Relaxed structures from a DFT study of Mg on Al's site at the I1 stacking fault on (0001) in AlN (P63mc)

They can include metastable forms and reference structures, such as a clean host or a free molecule. Learned potentials proposed many of the starting structures, and made any amorphous part.

A guest at one site (Al131MgN132, charge -1), relaxed in r2SCAN:
264
Lattice="9.3213 -5.3817 0 0 10.7633 0 -1.5536 0.8969 27.4203" pbc="T T T"
N 4.661 -2.69 1.872
N 7.768 -2.691 1.872
N 0.001 0 1.872
N 3.107 0 1.872
N 6.214 0.001 1.872
N 1.554 2.691 1.872
N 4.661 2.691 1.872
N 7.769 2.691 1.872
N 0 5.382 1.872
N 3.108 5.382 1.872
N 6.215 5.382 1.872
N 1.554 8.073 1.872
Al 7.769 -4.485 2.47
Al 3.108 -1.793 2.47
Al 6.215 -1.793 2.469
Al 1.554 0.897 2.47
Al 4.661 0.897 2.47
Al 7.768 0.897 2.469
Al 0.001 3.588 2.47
Al 3.107 3.588 2.47
Al 6.215 3.588 2.469
Al 1.554 6.279 2.469
Al 4.661 6.279 2.469
Al 0 8.97 2.47
N 7.769 -4.485 4.363
N 3.108 -1.793 4.363
N 6.214 -1.793 4.36
N 1.554 0.897 4.362
N 4.66 0.897 4.363
N 7.768 0.897 4.361
N 0.001 3.588 4.363
N 3.107 3.588 4.363
N 6.215 3.588 4.36
N 1.554 6.279 4.36
N 4.661 6.279 4.361
N 0 8.971 4.363
Al 4.662 -2.69 4.963
Al 7.767 -2.69 4.963
Al 0.002 0.001 4.967
Al 3.106 0.001 4.967
Al 6.215 0 4.963
Al 1.554 2.69 4.967
Al 4.662 2.692 4.963
Al 7.767 2.691 4.963
Al 0.001 5.383 4.963
Al 3.107 5.383 4.963
Al 6.214 5.382 4.963
Al 1.554 8.072 4.963
N 4.662 -2.691 6.853
N 7.766 -2.689 6.851
N 0.001 0.001 6.858
N 3.106 0.001 6.858
N 6.216 -0.001 6.853
N 1.554 2.69 6.858
N 4.663 2.692 6.851
N 7.766 2.691 6.853
N 0.001 5.384 6.853
N 3.107 5.384 6.853
N 6.213 5.381 6.853
N 1.554 8.071 6.851
Al 7.766 -4.483 7.457
Al 6.214 -1.793 7.461
Al 1.554 0.897 7.478
Al 4.663 0.899 7.457
Al 7.768 0.897 7.459
Al -0.002 3.589 7.457
Al 3.109 3.589 7.457
Al 6.215 3.588 7.461
Al 1.554 6.279 7.461
Al 4.661 6.279 7.459
Al 0.001 8.968 7.457
Al 3.107 8.968 7.457
N 7.759 -4.479 9.34
N 4.67 0.902 9.34
N 7.768 0.897 9.348
N -0.009 3.593 9.34
N 3.116 3.593 9.34
N 4.661 6.279 9.348
N 0 8.96 9.34
N 3.107 8.96 9.34
N 6.212 -1.792 9.353
N 1.554 0.897 9.37
N 6.217 3.59 9.353
N 1.554 6.276 9.353
Al 7.769 -2.691 9.953
Al 3.122 -0.008 9.966
Al 6.215 0.002 9.957
Al 1.554 2.708 9.966
Al 4.66 2.691 9.953
Al 7.769 2.69 9.957
Al -0.002 5.382 9.957
Al 3.109 5.382 9.957
Al 6.214 5.384 9.957
Al 1.554 8.075 9.953
Al 4.66 8.072 9.957
Al -0.014 10.756 9.966
N 7.768 -2.69 11.849
N 3.22 -0.065 11.813
N 4.661 2.691 11.849
N 1.554 2.822 11.813
N 1.554 8.073 11.849
N -0.113 10.699 11.813
N 6.236 -0.003 11.851
N 7.754 2.674 11.851
N -0.008 5.403 11.851
N 3.116 5.403 11.851
N 6.193 5.379 11.851
N 4.675 8.056 11.851
Al 3.121 -1.793 12.437
Al 6.217 -1.795 12.439
Mg 1.554 0.897 12.438
Al 4.668 0.885 12.437
Al 7.768 0.897 12.448
Al 0.007 3.6 12.437
Al 3.1 3.6 12.437
Al 6.212 3.587 12.439
Al 1.554 6.282 12.439
Al 4.661 6.279 12.447
Al 7.761 6.267 12.436
Al -0.014 8.97 12.437
N 7.764 -4.481 14.362
N 6.212 -1.792 14.359
N 4.666 0.901 14.362
N 7.768 0.897 14.364
N -0.005 3.59 14.362
N 3.113 3.59 14.362
N 6.218 3.59 14.359
N 1.554 6.275 14.359
N 4.661 6.279 14.364
N 0.001 8.964 14.362
N 3.107 8.964 14.362
N 1.554 0.897 14.504
Al 6.215 -3.586 14.956
Al 1.554 -0.892 14.97
Al 4.656 -0.893 14.953
Al 7.767 -0.897 14.956
Al 0.005 1.792 14.97
Al 3.104 1.792 14.97
Al 6.215 1.796 14.956
Al 1.554 4.478 14.952
Al 4.662 4.484 14.956
Al 7.774 4.488 14.952
Al 0.002 7.175 14.956
Al 3.106 7.175 14.956
N 6.212 -3.586 16.862
N 4.66 -0.896 16.861
N 7.765 -0.894 16.862
N -0.016 1.804 16.882
N 3.125 1.804 16.882
N 6.219 1.796 16.862
N 1.554 4.484 16.861
N 4.665 4.487 16.862
N 7.77 4.486 16.861
N 0.001 7.172 16.862
N 3.108 7.172 16.862
N 1.554 9.847 16.882
Al 7.765 -4.483 17.446
Al 6.214 -1.793 17.441
Al 1.554 0.897 17.412
Al 4.666 0.898 17.446
Al 7.769 0.897 17.441
Al -0.002 3.591 17.446
Al 3.111 3.591 17.446
Al 6.217 3.589 17.441
Al 1.554 6.277 17.441
Al 4.662 6.279 17.441
Al 0 8.966 17.446
Al 3.109 8.966 17.446
N 6.216 -1.794 19.347
N 1.554 0.897 19.335
N 7.769 0.897 19.347
N 6.214 3.588 19.347
N 1.554 6.28 19.347
N 4.661 6.279 19.347
N 3.112 -1.796 19.351
N 4.665 0.895 19.351
N 0.001 3.592 19.35
N 3.108 3.592 19.351
N 7.765 6.277 19.35
N -0.003 8.967 19.351
Al 6.214 -3.587 19.93
Al 1.554 -0.894 19.92
Al 4.663 -0.897 19.931
Al 7.768 -0.896 19.93
Al 0.003 1.793 19.92
Al 3.106 1.793 19.92
Al 6.216 1.794 19.93
Al 1.554 4.486 19.931
Al 4.662 4.486 19.93
Al 7.767 4.484 19.931
Al 0.001 7.175 19.93
Al 3.108 7.175 19.93
N 6.214 -3.587 21.833
N 1.554 -0.896 21.827
N 4.662 -0.897 21.833
N 7.768 -0.896 21.833
N 0.001 1.794 21.827
N 3.108 1.794 21.827
N 6.216 1.795 21.833
N 1.554 4.486 21.833
N 4.662 4.485 21.833
N 7.768 4.485 21.833
N 0.001 7.175 21.833
N 3.108 7.175 21.833
Al 7.769 -4.484 22.415
Al 3.107 -1.793 22.415
Al 6.215 -1.793 22.418
Al 1.554 0.897 22.412
Al 4.66 0.898 22.415
Al 7.768 0.897 22.418
Al 0.001 3.587 22.415
Al 3.108 3.587 22.415
Al 6.215 3.588 22.418
Al 1.554 6.279 22.418
Al 4.661 6.279 22.418
Al 0.002 8.97 22.415
N 7.769 -4.484 24.316
N 3.107 -1.793 24.316
N 6.215 -1.794 24.318
N 1.554 0.897 24.314
N 4.661 0.898 24.316
N 7.768 0.897 24.318
N 0.001 3.588 24.316
N 3.108 3.588 24.316
N 6.215 3.588 24.318
N 1.554 6.279 24.318
N 4.661 6.279 24.318
N 0.001 8.97 24.316
Al 6.215 -3.588 24.906
Al 1.554 -0.896 24.905
Al 4.661 -0.896 24.905
Al 7.769 -0.897 24.906
Al 0.001 1.794 24.905
Al 3.107 1.794 24.905
Al 6.214 1.794 24.906
Al 1.554 4.485 24.905
Al 4.661 4.485 24.906
Al 7.769 4.485 24.905
Al 0.001 7.176 24.906
Al 3.108 7.176 24.906
N 6.215 -3.588 26.804
N 1.554 -0.896 26.803
N 4.661 -0.897 26.804
N 7.769 -0.897 26.804
N 0.001 1.794 26.803
N 3.107 1.794 26.803
N 6.215 1.794 26.804
N 1.554 4.485 26.803
N 4.661 4.485 26.804
N 7.769 4.485 26.803
N 0 7.176 26.804
N 3.108 7.176 26.804
Al 3.107 -1.793 27.397
Al 6.215 -1.794 27.397
Al -1.553 0.897 27.397
Al 1.554 0.897 27.397
Al 4.661 0.897 27.397
Al 0.001 3.588 27.397
Al 3.107 3.588 27.397
Al 6.215 3.588 27.397
Al -1.553 6.279 27.397
Al 1.554 6.279 27.397
Al 4.661 6.279 27.397
Al 0.001 8.97 27.397

A guest at one site (Al131MgN132, charge -1), relaxed in r2SCAN:
264
Lattice="9.3213 -5.3817 0 0 10.7633 0 -1.5536 0.8969 27.4203" pbc="T T T"
N 4.661 -2.691 1.874
N 7.769 -2.691 1.874
N 0.001 0 1.874
N 3.108 0 1.874
N 6.215 0 1.874
N 1.554 2.69 1.874
N 4.661 2.69 1.874
N 7.769 2.69 1.874
N 0.001 5.381 1.874
N 3.108 5.381 1.874
N 6.215 5.381 1.874
N 1.554 8.072 1.874
Al 7.769 -4.485 2.468
Al 3.108 -1.794 2.467
Al 6.215 -1.794 2.467
Al 1.554 0.896 2.468
Al 4.661 0.896 2.467
Al 7.768 0.897 2.468
Al 0.001 3.587 2.468
Al 3.107 3.587 2.467
Al 6.215 3.587 2.467
Al 1.554 6.278 2.467
Al 4.661 6.278 2.468
Al 0.001 8.969 2.467
N 7.768 -4.485 4.363
N 3.108 -1.794 4.363
N 6.215 -1.795 4.362
N 1.554 0.896 4.363
N 4.661 0.896 4.363
N 7.768 0.897 4.363
N 0.001 3.587 4.363
N 3.107 3.587 4.362
N 6.215 3.587 4.363
N 1.554 6.278 4.363
N 4.661 6.278 4.363
N 0.001 8.969 4.362
Al 4.662 -2.691 4.96
Al 7.768 -2.691 4.961
Al 0.001 0 4.961
Al 3.108 0 4.961
Al 6.215 -0.001 4.96
Al 1.554 2.69 4.961
Al 4.661 2.69 4.96
Al 7.769 2.691 4.96
Al 0.001 5.381 4.961
Al 3.108 5.381 4.96
Al 6.215 5.381 4.961
Al 1.554 8.072 4.96
N 4.662 -2.691 6.853
N 7.768 -2.691 6.854
N 0.001 0 6.854
N 3.108 -0.001 6.854
N 6.215 -0.001 6.853
N 1.554 2.69 6.854
N 4.661 2.69 6.853
N 7.769 2.691 6.853
N 0.001 5.382 6.854
N 3.107 5.381 6.853
N 6.214 5.381 6.854
N 1.554 8.073 6.853
Al 7.769 -4.485 7.457
Al 3.108 -1.796 7.455
Al 6.215 -1.795 7.457
Al 1.554 0.897 7.457
Al 4.663 0.897 7.455
Al 7.768 0.897 7.455
Al 0.001 3.587 7.457
Al 3.107 3.587 7.457
Al 6.214 3.586 7.455
Al 1.555 6.279 7.455
Al 4.66 6.278 7.455
Al 0.001 8.97 7.457
N 6.215 -1.795 9.348
N 1.555 0.896 9.346
N 4.665 0.897 9.344
N 7.767 0.899 9.344
N 0.001 3.588 9.346
N 3.107 3.587 9.348
N 6.213 3.584 9.344
N 1.556 6.281 9.344
N 4.658 6.278 9.344
N 7.767 6.278 9.346
N 0.001 8.97 9.348
N 3.109 8.966 9.344
Al 3.112 -0.003 9.946
Al 0.001 5.386 9.946
Al 6.211 5.379 9.946
Al 4.663 -2.693 9.953
Al 7.77 -2.692 9.957
Al 0.001 0.001 9.957
Al 6.217 -0.001 9.953
Al 1.553 2.689 9.957
Al 4.66 2.689 9.953
Al 7.768 2.692 9.953
Al 3.106 5.381 9.953
Al 1.555 8.074 9.953
N 7.77 -2.693 11.843
N 0.001 0.002 11.843
N 3.123 -0.009 11.826
N 6.221 -0.002 11.845
N 1.552 2.689 11.843
N 4.657 2.686 11.845
N 7.767 2.696 11.845
N 0.001 5.399 11.826
N 3.102 5.38 11.845
N 6.2 5.372 11.826
N 1.556 8.078 11.845
N 4.666 8.068 11.845
Al 3.114 -1.794 12.448
Al 4.664 0.891 12.448
Al 7.772 0.901 12.448
Al 6.209 3.588 12.448
Al 1.551 6.283 12.448
Al 4.659 6.272 12.448
Al 6.223 -1.799 12.452
Al 1.568 0.888 12.456
Al 0.001 3.604 12.456
Al 3.1 3.583 12.452
Al 7.754 6.27 12.456
Al 0.001 8.978 12.452
N 1.662 0.834 14.313
N 0.001 3.712 14.313
N 7.661 6.216 14.313
N 6.217 -1.796 14.358
N 4.683 0.89 14.355
N 7.763 0.919 14.355
N 3.105 3.586 14.358
N 6.198 3.572 14.355
N 1.559 6.3 14.355
N 4.64 6.272 14.355
N 0.001 8.972 14.358
N 3.124 8.953 14.355
Al 1.571 -0.894 14.95
Al 4.667 -0.901 14.957
Al 7.78 -0.884 14.95
Mg 0.001 1.793 14.959
Al 3.113 1.777 14.95
Al 6.215 1.794 14.96
Al 1.543 4.497 14.95
Al 4.656 4.481 14.957
Al 7.751 4.488 14.95
Al 0.001 7.182 14.957
Al 3.108 7.175 14.96
Al 6.209 7.159 14.95
N 1.558 -0.9 16.862
N 4.663 -0.898 16.862
N 7.768 -0.892 16.862
N 3.112 1.792 16.862
N 6.215 1.794 16.864
N 1.555 4.489 16.862
N 4.66 4.484 16.862
N 7.764 4.481 16.862
N 0.001 7.177 16.861
N 3.108 7.175 16.864
N 6.21 7.173 16.862
N 0.001 1.794 17.005
Al 3.108 -1.794 17.444
Al 6.22 -1.797 17.44
Al 4.661 0.896 17.444
Al 7.769 0.896 17.444
Al 3.103 3.585 17.44
Al 6.215 3.588 17.444
Al 1.554 6.278 17.444
Al 4.662 6.278 17.444
Al 0.001 8.975 17.44
Al 7.772 -4.483 17.457
Al 1.55 0.899 17.457
Al 0.001 3.583 17.457
N 6.216 -1.795 19.35
N 3.107 3.587 19.35
N 0.001 8.97 19.35
N 3.111 -1.797 19.351
N 1.571 0.887 19.37
N 4.665 0.895 19.351
N 7.768 0.9 19.351
N 0.001 3.607 19.37
N 6.212 3.585 19.351
N 1.555 6.282 19.351
N 4.658 6.277 19.351
N 7.751 6.268 19.37
Al 4.663 -0.898 19.93
Al 7.767 -0.893 19.935
Al 0.001 1.793 19.9
Al 3.112 1.793 19.935
Al 6.215 1.793 19.931
Al 1.555 4.488 19.935
Al 4.66 4.484 19.93
Al 7.766 4.481 19.935
Al 0.001 7.177 19.93
Al 3.108 7.175 19.931
Al 6.211 7.174 19.935
Al 1.557 9.863 19.935
N 6.211 -3.586 21.84
N 4.66 -0.897 21.836
N 7.765 -0.895 21.84
N 0.001 1.793 21.824
N 3.112 1.796 21.84
N 6.215 1.793 21.837
N 1.558 4.487 21.84
N 4.662 4.485 21.836
N 7.768 4.48 21.84
N 0.001 7.174 21.836
N 3.108 7.175 21.837
N 1.554 9.862 21.84
Al 7.771 -4.484 22.409
Al 3.108 -1.795 22.42
Al 6.213 -1.793 22.42
Al 1.552 0.898 22.409
Al 4.662 0.896 22.42
Al 7.768 0.897 22.42
Al 0.001 3.585 22.409
Al 3.109 3.588 22.42
Al 6.214 3.587 22.42
Al 1.554 6.279 22.42
Al 4.661 6.278 22.42
Al 0.001 8.967 22.42
N 7.769 -4.485 24.317
N 3.109 -1.795 24.323
N 6.214 -1.794 24.323
N 1.554 0.897 24.317
N 4.662 0.896 24.323
N 7.769 0.897 24.323
N 0.001 3.587 24.317
N 3.108 3.588 24.323
N 6.214 3.587 24.323
N 1.554 6.279 24.323
N 4.661 6.278 24.323
N 0.001 8.968 24.323
Al 6.216 -3.589 24.905
Al 1.554 -0.896 24.905
Al 4.661 -0.897 24.908
Al 7.769 -0.898 24.905
Al 0.001 1.793 24.903
Al 3.107 1.793 24.905
Al 6.215 1.793 24.908
Al 1.553 4.484 24.905
Al 4.661 4.484 24.908
Al 7.768 4.485 24.905
Al 0.001 7.175 24.908
Al 3.108 7.175 24.908
N 6.215 -3.588 26.806
N 1.554 -0.897 26.806
N 4.661 -0.897 26.808
N 7.769 -0.897 26.806
N 0.001 1.793 26.805
N 3.107 1.793 26.806
N 6.215 1.793 26.808
N 1.554 4.484 26.806
N 4.661 4.484 26.808
N 7.768 4.485 26.806
N 0.001 7.175 26.808
N 3.108 7.175 26.808
Al 3.107 -1.794 27.397
Al 6.215 -1.795 27.396
Al -1.553 0.897 27.395
Al 1.554 0.897 27.395
Al 4.661 0.897 27.397
Al 0.001 3.587 27.395
Al 3.107 3.587 27.396
Al 6.215 3.588 27.397
Al -1.553 6.278 27.397
Al 1.554 6.278 27.397
Al 4.662 6.278 27.397
Al 0.001 8.97 27.396

A guest at one site (Al131MgN132, charge -1), relaxed in r2SCAN:
264
Lattice="9.3213 -5.3817 0 0 10.7633 0 -1.5536 0.8969 27.4203" pbc="T T T"
N 4.661 -2.691 1.871
N 7.768 -2.69 1.873
N 0.001 0 1.873
N 3.107 0 1.873
N 6.214 0 1.87
N 1.554 2.691 1.872
N 4.66 2.691 1.873
N 7.768 2.691 1.871
N 0 5.381 1.873
N 3.107 5.381 1.873
N 6.214 5.381 1.87
N 1.554 8.073 1.87
Al 7.767 -4.485 2.473
Al 3.107 -1.795 2.473
Al 6.214 -1.793 2.473
Al 1.554 0.898 2.477
Al 4.661 0.896 2.473
Al 7.767 0.897 2.473
Al 0.001 3.587 2.477
Al 3.106 3.587 2.477
Al 6.215 3.588 2.473
Al 1.554 6.279 2.473
Al 4.661 6.278 2.473
Al 0 8.969 2.473
N 6.213 -1.793 4.363
N 1.554 0.898 4.367
N 4.663 0.896 4.361
N 7.766 0.897 4.363
N 0.001 3.587 4.367
N 3.106 3.587 4.367
N 6.216 3.589 4.363
N 1.554 6.281 4.361
N 4.662 6.279 4.363
N 7.766 6.277 4.361
N 0 8.968 4.363
N 3.107 8.968 4.363
Al 4.661 -2.691 4.969
Al 7.766 -2.692 4.967
Al 3.109 -0.001 4.967
Al 6.214 0 4.971
Al 1.554 2.691 4.986
Al 4.663 2.689 4.967
Al 7.768 2.691 4.969
Al 0 5.384 4.967
Al 3.107 5.384 4.967
Al 6.214 5.381 4.971
Al 1.554 8.073 4.971
Al -0.002 10.762 4.967
N 7.759 -2.696 6.849
N 3.116 -0.005 6.849
N 4.67 2.686 6.849
N 0 5.392 6.849
N 3.107 5.392 6.849
N -0.009 10.758 6.849
N 4.661 -2.691 6.858
N 6.216 -0.001 6.863
N 1.554 2.691 6.878
N 7.768 2.691 6.858
N 6.212 5.381 6.863
N 1.554 8.075 6.863
Al 7.77 -4.484 7.464
Al 3.109 -1.794 7.467
Al 6.214 -1.796 7.467
Al 1.554 0.88 7.473
Al 4.659 0.898 7.464
Al 7.769 0.898 7.466
Al -0.015 3.596 7.473
Al 3.122 3.596 7.473
Al 6.215 3.586 7.467
Al 1.554 6.276 7.464
Al 4.66 6.28 7.467
Al -0.002 8.97 7.466
N 1.554 0.766 9.318
N -0.114 3.654 9.318
N 3.221 3.654 9.318
N 7.77 -4.484 9.36
N 6.192 -1.79 9.36
N 4.659 0.898 9.36
N 7.753 0.915 9.36
N 6.237 3.592 9.36
N 1.554 6.276 9.36
N 4.675 6.296 9.36
N -0.008 8.948 9.36
N 3.115 8.948 9.36
Al 7.761 -2.676 9.945
Al 3.097 -0.013 9.945
Al 6.211 0.002 9.948
Mg 1.554 2.691 9.932
Al 4.667 2.706 9.945
Al -0.016 5.38 9.945
Al 3.123 5.38 9.945
Al 6.218 5.384 9.948
Al 1.554 8.068 9.948
Al 0.01 10.75 9.945
Al 4.661 -2.691 9.957
Al 7.768 2.691 9.957
N 4.661 -2.691 11.861
N 7.763 -2.689 11.857
N 3.108 -0.005 11.857
N 6.213 0.001 11.854
N 4.665 2.693 11.857
N 7.768 2.691 11.861
N -0.004 5.385 11.857
N 3.111 5.385 11.857
N 6.216 5.382 11.854
N 1.554 8.071 11.854
N -0.001 10.758 11.857
N 1.554 2.691 11.976
Al 7.772 -4.482 12.434
Al 3.106 -1.793 12.439
Al 6.215 -1.793 12.439
Al 1.554 0.907 12.448
Al 4.656 0.899 12.434
Al 7.767 0.896 12.439
Al 0.009 3.583 12.448
Al 3.099 3.583 12.448
Al 6.213 3.589 12.439
Al 1.554 6.274 12.434
Al 4.661 6.277 12.439
Al 0.002 8.97 12.439
N 7.769 -4.484 14.357
N 6.211 -1.791 14.36
N 1.554 0.883 14.38
N 4.659 0.898 14.357
N 7.764 0.898 14.36
N -0.012 3.595 14.38
N 3.119 3.595 14.38
N 6.217 3.59 14.36
N 1.554 6.277 14.357
N 4.665 6.28 14.36
N 0.001 8.965 14.36
N 3.106 8.965 14.36
Al 6.217 -3.586 14.951
Al 4.658 -0.896 14.951
Al 7.763 -0.894 14.959
Al 0.003 1.795 14.953
Al 3.104 1.795 14.953
Al 6.212 1.796 14.951
Al 1.554 4.481 14.953
Al 4.666 4.487 14.959
Al 7.771 4.486 14.951
Al 0 7.172 14.951
Al 3.108 7.172 14.951
Al 1.554 9.861 14.959
N 6.215 -3.587 16.857
N 4.659 -0.897 16.857
N 7.763 -0.894 16.863
N -0.001 1.793 16.86
N 3.108 1.793 16.86
N 6.213 1.795 16.857
N 1.554 4.486 16.86
N 4.665 4.487 16.863
N 7.769 4.485 16.857
N -0.001 7.174 16.857
N 3.108 7.174 16.857
N 1.554 9.861 16.863
Al 7.768 -4.485 17.439
Al 6.212 -1.793 17.44
Al 1.554 0.895 17.436
Al 4.66 0.897 17.439
Al 7.766 0.898 17.44
Al -0.001 3.588 17.436
Al 3.108 3.588 17.436
Al 6.216 3.588 17.44
Al 1.554 6.278 17.439
Al 4.662 6.28 17.44
Al 0 8.967 17.44
Al 3.108 8.967 17.44
N 7.767 -4.485 19.342
N 3.108 -1.795 19.343
N 6.213 -1.794 19.343
N 1.554 0.896 19.341
N 4.661 0.896 19.342
N 7.768 0.898 19.343
N 0 3.588 19.341
N 3.108 3.588 19.341
N 6.215 3.587 19.343
N 1.554 6.279 19.342
N 4.661 6.279 19.343
N -0.001 8.969 19.343
Al 6.214 -3.588 19.928
Al 1.554 -0.897 19.926
Al 4.661 -0.897 19.928
Al 7.768 -0.897 19.926
Al 0 1.794 19.925
Al 3.107 1.794 19.925
Al 6.214 1.794 19.928
Al 1.554 4.484 19.925
Al 4.661 4.485 19.926
Al 7.768 4.485 19.928
Al 0 7.175 19.928
Al 3.107 7.175 19.928
N 6.214 -3.588 21.828
N 1.554 -0.897 21.827
N 4.661 -0.897 21.828
N 7.768 -0.897 21.827
N 0 1.794 21.826
N 3.107 1.794 21.826
N 6.214 1.794 21.828
N 1.554 4.484 21.826
N 4.661 4.485 21.827
N 7.768 4.485 21.828
N 0 7.175 21.828
N 3.107 7.175 21.828
Al 7.768 -4.485 22.416
Al 3.107 -1.794 22.417
Al 6.214 -1.794 22.417
Al 1.554 0.897 22.416
Al 4.66 0.897 22.417
Al 7.768 0.897 22.417
Al 0 3.588 22.416
Al 3.107 3.588 22.416
Al 6.214 3.588 22.417
Al 1.554 6.278 22.416
Al 4.661 6.278 22.417
Al 0 8.969 22.417
N 7.768 -4.485 24.314
N 3.107 -1.794 24.314
N 6.214 -1.794 24.314
N 1.554 0.897 24.313
N 4.66 0.897 24.314
N 7.768 0.897 24.314
N 0 3.588 24.313
N 3.107 3.588 24.313
N 6.214 3.588 24.314
N 1.554 6.278 24.314
N 4.661 6.278 24.314
N 0 8.969 24.314
Al 6.214 -3.588 24.908
Al 1.554 -0.897 24.907
Al 4.661 -0.897 24.907
Al 7.768 -0.897 24.908
Al 0 1.794 24.907
Al 3.107 1.794 24.907
Al 6.214 1.794 24.907
Al 1.554 4.484 24.907
Al 4.66 4.484 24.907
Al 7.768 4.485 24.907
Al 0 7.175 24.908
Al 3.107 7.175 24.907
N 6.215 -3.588 26.803
N 1.554 -0.897 26.802
N 4.661 -0.897 26.802
N 7.768 -0.897 26.802
N 0 1.794 26.802
N 3.107 1.794 26.802
N 6.215 1.794 26.802
N 1.553 4.484 26.802
N 4.66 4.484 26.802
N 7.768 4.485 26.802
N 0 7.175 26.803
N 3.107 7.175 26.802
Al 3.107 -1.794 27.4
Al 6.215 -1.794 27.401
Al -1.553 0.897 27.401
Al 1.553 0.897 27.401
Al 4.661 0.897 27.399
Al 7.768 0.896 27.401
Al 0 3.588 27.401
Al 3.107 3.588 27.401
Al 6.214 3.588 27.4
Al 1.554 6.278 27.401
Al 4.661 6.278 27.399
Al 0 8.969 27.399
